Relaxed point defects in RhAs2 (P21/c)

Each is one defect in a periodic cell, named by the atoms that it adds and removes. Nearby atoms may have rearranged, and its site needn't be the most stable one. Unless it was free, the lattice is the bulk crystal's, which may come from another functional.

As in place of one Rh atom (As49Rh23, charge +4), loosely relaxed in r2SCAN:
72
Lattice="1.0082 0 11.2748 8.6337 -6.1051 -5.6179 8.6337 6.1051 -5.6179" pbc="T T T"
As 14.219 0.781 -9.162
Rh 13.867 -0.014 -6.812
As 16.124 0.832 -6.645
As 12.959 2.273 -6.36
As 10.444 -2.23 -4.9
As 10.469 3.647 -4.92
As 7.184 -0.78 -4.597
As 13.28 -0.785 -4.605
Rh 9.497 0.003 -4.426
Rh 15.583 0.01 -4.425
Rh 6.501 -3.045 -4.01
Rh 12.623 -3.027 -3.988
Rh 6.512 3.066 -4.018
Rh 12.616 3.065 -3.978
As 8.806 -3.677 -3.838
As 8.791 2.253 -3.821
As 5.587 0.78 -3.543
As 11.706 0.778 -3.54
As 15.148 -0.789 -2.09
As 9.103 -0.759 -2.049
As 5.896 -2.25 -1.789
As 11.999 -2.256 -1.776
As 5.892 3.831 -1.801
As 9.116 5.302 -1.76
As 12.01 3.825 -1.735
Rh 8.21 -3.048 -1.609
Rh 8.202 3.056 -1.614
Rh 5.21 0.006 -1.167
Rh 11.299 -0.007 -1.181
Rh 17.322 -0.01 -1.218
As 7.513 0.801 -1.007
As 13.595 0.798 -1.026
As 10.409 -3.814 -0.712
As 4.307 2.275 -0.737
As 10.402 2.259 -0.716
As 13.937 -2.271 0.746
As 7.863 -2.247 0.758
As 7.863 3.825 0.768
As 16.68 -0.798 0.938
As 10.736 -0.786 1.041
As 4.688 -0.796 1.057
Rh 6.963 0.019 1.205
Rh 13.028 0.005 1.19
As 1.116 0.079 1.177
Rh 10.061 -3.04 1.633
Rh 10.061 3.05 1.655
As 6.273 -3.836 1.806
As 12.354 -3.832 1.814
As 6.274 2.265 1.81
As 12.351 2.253 1.806
As 9.13 -5.308 2.048
As 9.161 0.779 2.099
As 3.234 0.795 2.214
As 6.582 -0.776 3.566
As 12.671 -0.782 3.553
As 9.449 -2.256 3.847
As 9.415 3.842 3.839
Rh 5.661 -3.059 4.017
Rh 11.742 -3.052 4.026
Rh 5.656 3.043 4.012
Rh 11.734 3.043 4.028
Rh 2.67 -0.022 4.496
Rh 8.777 -0.011 4.463
As 5.006 0.791 4.63
As 11.074 0.771 4.617
As 7.862 -3.835 4.884
As 7.857 2.255 4.9
As 5.31 -2.258 6.382
As 2.112 -0.804 6.716
Rh 4.396 0.011 6.831
As 4.036 -0.781 9.195
As 2.357 0.798 10.093

As in place of one Rh atom (As49Rh23, charge +1, atomic moments summing to 0.7 μB), relaxed in r2SCAN:
72
Lattice="1.0082 0 11.2748 8.6337 -6.1051 -5.6179 8.6337 6.1051 -5.6179" pbc="T T T"
As 14.26 0.76 -9.189
Rh 13.882 -0.017 -6.824
As 16.161 0.8 -6.623
As 12.962 2.266 -6.365
As 10.417 -2.264 -4.88
As 10.452 3.672 -4.89
As 7.181 -0.778 -4.601
As 13.279 -0.795 -4.604
Rh 9.485 0.005 -4.425
Rh 15.562 0.008 -4.418
Rh 12.62 -3.051 -3.99
Rh 6.505 -3.042 -4.014
Rh 12.62 3.046 -3.981
Rh 6.527 3.078 -4.031
As 8.801 -3.72 -3.798
As 8.797 2.249 -3.81
As 5.603 0.795 -3.539
As 11.703 0.762 -3.536
As 9.106 -0.768 -2.058
As 15.115 -0.791 -2.09
As 9.179 5.309 -1.873
As 5.908 -2.255 -1.791
As 12.003 -2.26 -1.779
As 5.912 3.831 -1.808
As 12.02 3.824 -1.745
Rh 8.21 -3.052 -1.586
Rh 8.216 3.05 -1.584
Rh 17.296 0.004 -1.334
Rh 5.224 -0.005 -1.17
Rh 11.312 -0.011 -1.171
As 7.519 0.795 -1.009
As 13.599 0.793 -1.009
As 10.431 -3.832 -0.712
As 4.307 2.267 -0.743
As 10.417 2.259 -0.714
As 7.856 -2.26 0.77
As 13.952 -2.259 0.757
As 7.858 3.834 0.768
As 16.804 -0.777 0.901
As 4.671 -0.801 1.047
As 10.741 -0.786 1.044
Rh 6.956 0.01 1.207
Rh 13.033 0.013 1.208
As 0.967 -0.035 1.359
Rh 10.067 -3.039 1.625
Rh 10.068 3.051 1.643
As 6.272 -3.845 1.814
As 12.364 -3.831 1.826
As 6.278 2.261 1.814
As 12.358 2.259 1.817
As 9.153 -5.304 2.016
As 9.165 0.774 2.1
As 3.204 0.773 2.211
As 6.591 -0.781 3.57
As 12.671 -0.783 3.565
As 9.463 -2.257 3.847
As 9.426 3.857 3.819
Rh 5.669 -3.061 4.025
Rh 11.742 -3.062 4.031
Rh 5.657 3.045 4.022
Rh 11.74 3.044 4.037
Rh 2.741 -0.021 4.517
Rh 8.79 -0.01 4.462
As 5.03 0.789 4.64
As 11.082 0.778 4.627
As 7.868 -3.84 4.872
As 7.871 2.271 4.894
As 5.309 -2.26 6.39
As 2.118 -0.8 6.686
Rh 4.407 0.014 6.849
As 4.003 -0.755 9.225
As 2.326 0.77 10.186

One Rh vacancy (As128Rh63, charge -3), relaxed in r2SCAN:
191
Lattice="8.6337 12.2103 -5.6179 -8.6337 12.2103 5.6179 15.7338 0 5.6698" pbc="T T T"
As 7.404 11.456 -4.452
Rh 6.534 9.18 -3.981
Rh 6.514 15.287 -3.971
As 8.814 14.448 -3.806
As 11.637 13.016 -3.674
As 5.646 12.966 -3.54
As 8.95 11.419 -2.161
As 15.199 11.444 -2.06
As 11.966 9.946 -1.811
As 5.889 9.952 -1.778
As 5.895 16.058 -1.774
Rh 8.173 9.148 -1.596
Rh 8.185 15.28 -1.612
Rh 5.23 6.1 -1.178
Rh 5.207 12.213 -1.17
Rh 11.215 12.187 -1.244
Rh 17.42 12.209 -1.152
Rh 5.229 18.314 -1.179
As 13.532 12.993 -1.111
As 7.523 6.887 -1.01
As 7.499 13.007 -1.006
As 19.727 12.994 -0.983
As 7.527 19.11 -1.009
As 4.318 8.379 -0.729
As 10.403 8.387 -0.729
As 4.314 14.489 -0.727
As 10.387 14.482 -0.745
As 16.498 14.482 -0.713
As 4.323 20.596 -0.727
As 1.753 9.943 0.737
As 13.929 9.945 0.747
As 1.75 16.039 0.739
As 1.795 22.176 0.742
As 1.731 3.835 0.771
As 7.85 3.834 0.754
As 7.836 9.943 0.752
As 20.069 9.956 0.791
As 7.835 16.041 0.763
As 13.93 16.04 0.754
As -1.444 5.322 1.029
As 4.64 5.324 1.032
As -1.456 11.428 1.012
As 4.63 11.426 1.039
As 10.695 11.427 0.993
As -1.458 17.532 1.022
As 4.645 17.525 1.04
As 10.732 17.526 1.044
As 10.735 5.318 1.054
As 16.824 11.429 1.057
Rh 0.85 6.138 1.189
Rh 6.937 6.117 1.21
Rh 13.031 6.118 1.219
Rh 0.845 12.219 1.183
Rh 6.921 12.224 1.223
Rh 12.999 12.218 1.166
Rh 19.133 12.222 1.234
Rh 0.843 18.31 1.196
Rh 6.942 18.324 1.21
Rh 13.031 18.323 1.22
Rh 3.997 3.061 1.63
Rh -2.129 9.17 1.619
Rh 3.962 9.168 1.64
Rh 10.052 9.167 1.644
Rh -2.129 15.268 1.615
Rh 3.959 15.267 1.639
Rh 10.051 15.268 1.643
Rh 3.985 21.349 1.629
Rh 10.065 3.057 1.652
Rh 16.15 9.168 1.653
Rh 16.14 15.265 1.653
Rh 10.065 21.374 1.651
As 6.271 2.26 1.795
As 0.169 8.382 1.786
As 6.26 8.373 1.811
As 12.349 8.378 1.807
As 18.456 8.384 1.825
As 0.168 14.473 1.787
As 6.258 14.48 1.821
As 12.342 14.471 1.793
As 18.445 14.476 1.828
As 0.203 20.592 1.786
As 6.276 20.585 1.804
As 12.363 20.584 1.831
As -3.037 6.888 2.071
As 3.06 6.889 2.084
As 9.152 6.886 2.099
As 15.244 6.885 2.11
As -3.039 12.986 2.073
As 3.052 12.989 2.095
As 9.144 12.989 2.099
As 15.222 12.983 2.087
As -3.038 19.106 2.074
As 3.058 19.089 2.083
As 9.154 19.094 2.101
As 15.242 19.101 2.117
As 0.472 5.334 3.547
As 6.572 5.328 3.568
As 12.669 5.328 3.584
As 18.758 5.319 3.592
As 0.486 11.436 3.552
As 6.57 11.438 3.582
As 12.655 11.439 3.551
As 18.75 11.44 3.587
As 0.479 17.537 3.557
As 6.57 17.541 3.575
As 12.663 17.539 3.583
As 18.751 17.538 3.592
As 3.356 3.834 3.831
As -2.729 9.951 3.835
As -2.725 16.05 3.838
As 9.464 3.839 3.871
As 15.563 3.831 3.902
As 3.367 9.948 3.857
As 15.544 9.948 3.865
As 9.456 9.952 3.859
As 9.455 16.048 3.861
As 3.364 16.053 3.858
As 15.545 16.052 3.869
As 9.466 22.161 3.868
Rh 11.763 3.049 4.04
Rh 5.658 3.05 4.014
Rh -0.425 9.157 4.003
Rh 5.662 9.157 4.03
Rh 11.752 9.159 4.025
Rh 17.842 9.162 4.043
Rh -0.42 15.258 4.001
Rh 5.659 15.262 4.035
Rh 11.753 15.254 4.025
Rh 17.841 15.259 4.044
Rh 5.66 21.372 4.019
Rh 11.758 21.367 4.044
Rh 2.688 6.101 4.447
Rh -3.384 12.199 4.431
Rh 8.781 6.102 4.464
Rh 14.878 6.105 4.477
Rh 2.695 12.205 4.456
Rh 8.78 12.206 4.466
Rh 14.864 12.206 4.46
Rh 2.692 18.312 4.452
Rh 8.784 18.309 4.461
Rh 14.874 18.312 4.476
As 4.986 6.896 4.622
As 11.079 6.896 4.629
As 17.176 6.898 4.639
As -1.098 12.999 4.598
As 4.993 13.002 4.642
As 11.078 12.998 4.627
As 17.161 13.001 4.634
As 4.985 19.112 4.619
As 11.085 19.108 4.64
As 17.171 19.104 4.65
As 1.785 8.382 4.905
As 7.878 8.385 4.921
As 13.964 8.385 4.921
As -7.152 12.987 4.861
As -4.311 14.478 4.884
As 1.786 14.485 4.907
As 7.874 14.484 4.928
As 13.962 14.487 4.919
As 7.876 20.594 4.907
As 13.985 20.613 4.939
As 13.989 2.26 4.963
As 11.399 3.829 6.402
As -0.774 9.937 6.368
As 5.312 9.941 6.403
As 11.392 9.941 6.394
As 5.307 16.042 6.401
As 11.385 16.037 6.4
As 8.188 5.318 6.679
As -3.983 11.442 6.668
As 2.12 11.424 6.684
As 8.199 11.429 6.7
As 8.196 17.527 6.686
Rh 10.487 6.112 6.845
Rh -1.662 12.214 6.809
Rh 10.496 12.218 6.846
Rh 10.488 18.327 6.848
Rh 4.414 12.218 6.853
Rh 7.52 9.168 7.285
Rh 7.516 15.266 7.29
As 9.82 8.371 7.452
As 3.734 14.473 7.453
As 9.809 14.463 7.477
As 0.527 12.987 7.723
As 6.628 12.986 7.79
As 4.058 11.432 9.238
As 10.085 11.475 9.26
As 6.951 9.974 9.531
Rh 9.227 9.134 9.665
Rh 9.212 15.245 9.673
Rh 6.266 12.217 10.114

One As vacancy (As127Rh64, charge -3), relaxed in r2SCAN:
191
Lattice="8.6337 12.2103 -5.6179 -8.6337 12.2103 5.6179 15.7338 0 5.6698" pbc="T T T"
As 7.208 11.445 -4.587
Rh 9.481 12.232 -4.428
Rh 6.519 9.173 -3.999
Rh 6.505 15.27 -3.979
As 5.618 13.001 -3.544
As 11.677 13.023 -3.534
As 9.118 11.461 -2.077
As 15.211 11.441 -2.041
As 5.921 9.957 -1.784
As 12.007 9.956 -1.772
As 5.916 16.048 -1.78
Rh 8.215 9.163 -1.613
Rh 8.197 15.258 -1.611
Rh 5.246 6.115 -1.187
Rh 5.24 12.212 -1.182
Rh 11.332 12.212 -1.169
Rh 5.235 18.309 -1.177
Rh 17.43 12.204 -1.15
As 7.535 6.9 -1.008
As 7.54 13.015 -1.025
As 13.625 13.015 -0.992
As 19.731 13.002 -0.981
As 7.54 19.09 -1.002
As 10.428 14.502 -0.754
As 4.335 8.387 -0.737
As 10.425 8.386 -0.72
As 4.331 14.489 -0.729
As 16.527 14.481 -0.693
As 4.331 20.59 -0.726
As 1.773 9.932 0.731
As 1.756 16.039 0.745
As 1.765 22.162 0.739
As 7.837 3.827 0.76
As 7.844 9.94 0.752
As 13.937 9.939 0.77
As 20.04 9.943 0.782
As 7.851 16.042 0.754
As 13.937 16.039 0.776
As -1.464 5.317 1.023
As 4.582 5.281 0.987
As 10.728 5.317 1.049
As -1.456 11.423 1.027
As 4.646 11.429 1.032
As 10.736 11.427 1.042
As -1.449 17.53 1.023
As 4.643 17.527 1.039
As 10.744 17.522 1.033
As 16.832 11.426 1.066
Rh 6.922 6.111 1.206
Rh 13.022 6.112 1.218
Rh 0.799 6.177 1.205
Rh 0.844 12.207 1.198
Rh 6.938 12.221 1.204
Rh 13.033 12.217 1.228
Rh 19.133 12.221 1.235
Rh 0.849 18.321 1.194
Rh 6.939 18.319 1.215
Rh 13.037 18.321 1.224
Rh 4.038 3.006 1.583
Rh 10.05 3.06 1.649
Rh -2.125 9.152 1.621
Rh 3.966 9.168 1.633
Rh 10.056 9.165 1.644
Rh -2.119 15.27 1.624
Rh 3.965 15.268 1.633
Rh 10.066 15.268 1.637
Rh 3.974 21.374 1.636
Rh 10.066 21.374 1.65
As 0.311 2.479 1.696
Rh 16.15 9.163 1.661
Rh 16.158 15.267 1.672
As 6.26 2.266 1.833
As 0.176 8.378 1.802
As 6.259 8.367 1.804
As 12.353 8.371 1.82
As 18.45 8.372 1.831
As 0.174 14.471 1.798
As 6.267 14.48 1.809
As 12.358 14.479 1.825
As 18.453 14.478 1.831
As 0.183 20.587 1.789
As 6.268 20.58 1.807
As 12.362 20.582 1.82
As -3.04 6.876 2.073
As 3.056 6.888 2.073
As 9.138 6.881 2.096
As 15.244 6.873 2.114
As -3.038 12.993 2.081
As 3.058 12.988 2.087
As 9.153 12.994 2.089
As 15.247 12.992 2.115
As -3.029 19.101 2.07
As 3.06 19.097 2.088
As 9.16 19.087 2.096
As 15.248 19.095 2.113
As 0.483 5.323 3.549
As 6.573 5.32 3.567
As 12.692 5.316 3.584
As 18.764 5.31 3.634
As 0.481 11.43 3.568
As 6.575 11.436 3.567
As 12.664 11.435 3.586
As 18.766 11.439 3.595
As 0.482 17.542 3.559
As 6.576 17.534 3.576
As 12.667 17.538 3.589
As 18.761 17.535 3.595
As 3.338 3.838 3.741
As -2.719 9.943 3.843
As -2.718 16.054 3.842
As 9.474 3.838 3.872
As 3.372 9.947 3.851
As 9.463 9.948 3.861
As 15.551 9.95 3.873
As 9.462 16.048 3.852
As 3.37 16.051 3.858
As 15.553 16.052 3.877
As 9.465 22.156 3.866
Rh 11.775 3.046 4.035
As 15.673 3.83 3.974
Rh -0.418 9.139 4.019
Rh 5.669 9.154 4.022
Rh 11.759 9.151 4.035
Rh 17.851 9.162 4.046
Rh -0.417 15.259 4.009
Rh 5.658 15.258 4.019
Rh 5.672 21.366 4.027
Rh 11.762 21.368 4.038
Rh 5.701 3.047 4.068
Rh 11.755 15.261 4.051
Rh 17.851 15.257 4.055
Rh 2.698 6.102 4.44
Rh -3.39 12.205 4.44
Rh 2.69 12.204 4.448
Rh 2.691 18.311 4.45
Rh 8.789 6.099 4.463
Rh 14.881 6.106 4.483
Rh 8.785 12.207 4.456
Rh 14.877 12.206 4.479
Rh 8.79 18.308 4.462
Rh 14.881 18.311 4.477
As 4.993 6.888 4.619
As 11.09 6.883 4.627
As 17.172 6.906 4.649
As -1.101 13.002 4.617
As 4.99 12.999 4.622
As 11.08 13.002 4.643
As 4.991 19.104 4.623
As 11.085 19.104 4.642
As 17.178 19.104 4.647
As 17.174 12.998 4.65
As 14.013 2.299 4.937
As 1.796 8.375 4.906
As 7.881 8.379 4.911
As 13.967 8.38 4.923
As -4.306 14.488 4.899
As 1.786 14.484 4.908
As 7.871 14.487 4.902
As 13.969 14.486 4.931
As 7.882 20.587 4.917
As 13.98 20.599 4.924
As 11.404 3.83 6.394
As -0.78 9.938 6.38
As 5.312 9.94 6.388
As 11.401 9.937 6.396
As 5.293 16.046 6.393
As 11.393 16.034 6.416
As 8.192 5.316 6.677
As -3.999 11.435 6.664
As 2.11 11.426 6.675
As 8.195 11.429 6.68
As 8.195 17.515 6.681
Rh 10.488 6.11 6.848
Rh -1.687 12.214 6.827
Rh 4.406 12.219 6.837
Rh 10.493 12.213 6.854
Rh 10.494 18.326 6.861
Rh 7.5 15.267 7.232
Rh 7.523 9.166 7.276
As 3.725 14.481 7.434
As 9.821 8.368 7.451
As 9.792 14.47 7.468
As 0.517 12.99 7.723
As 6.614 13.006 7.734
As 4.045 11.44 9.206
As 10.12 11.438 9.228
As 6.933 9.958 9.498
Rh 9.327 15.218 9.638
Rh 9.223 9.149 9.664
Rh 6.256 12.22 10.089
As 8.559 13.025 10.288
